Relaxed surfaces of MnRuBeIr (P4mm)

Miller indices refer to the conventional cell with roughly a = 2.8 Å, c = 6.2 Å. A slab's termination, or an adsorbate's site, needn't be the most stable one. Unless it was free, the lattice is the bulk crystal's, which may come from another functional.

A (001) slab (3 Be, 3 Ir, 3 Mn and 3 Ru atoms, net moment 8.8 μB), relaxed in r2SCAN with the first 6 atoms held:
12
Lattice="2.8821 0 0 0 2.8821 0 0 0 30.4325" pbc="T T F"
Ru 1.441 1.441 11.6
Be 0 0 13.021
Ir 1.441 1.441 14.301
Mn 0 0 15.914
Ru 1.441 1.441 17.411
Be 0 0 18.832
Be 0 0 7.369
Ir 1.441 1.441 8.402
Mn 0 0 10.081
Ir 1.441 1.441 20.1
Mn 0 0 21.727
Ru 1.441 1.441 23.169
